Relaxed surfaces of N3Hf4Sn2In (R-3m)

Miller indices refer to the conventional cell with roughly a = 3.2 Å, c = 55.3 Å. A slab's termination, or an adsorbate's site, needn't be the most stable one. Unless it was free, the lattice is the bulk crystal's, which may come from another functional.

A (0001) slab (4 Hf, 1 In, 3 N and 2 Sn atoms), relaxed in r2SCAN with the first 5 atoms held:
10
Lattice="3.2183 0 0 -1.6091 2.7871 0 0 0 30.6221" pbc="T T F"
Hf 0 0 12.465
N 1.609 0.929 13.81
Hf 0 1.858 15.155
N 0 0 16.387
Hf 1.609 0.929 17.684
Sn 0 0 7.394
Hf 1.609 0.929 9.954
N 0 1.858 11.227
Sn 0 1.858 20.131
In 0 1.858 23.146
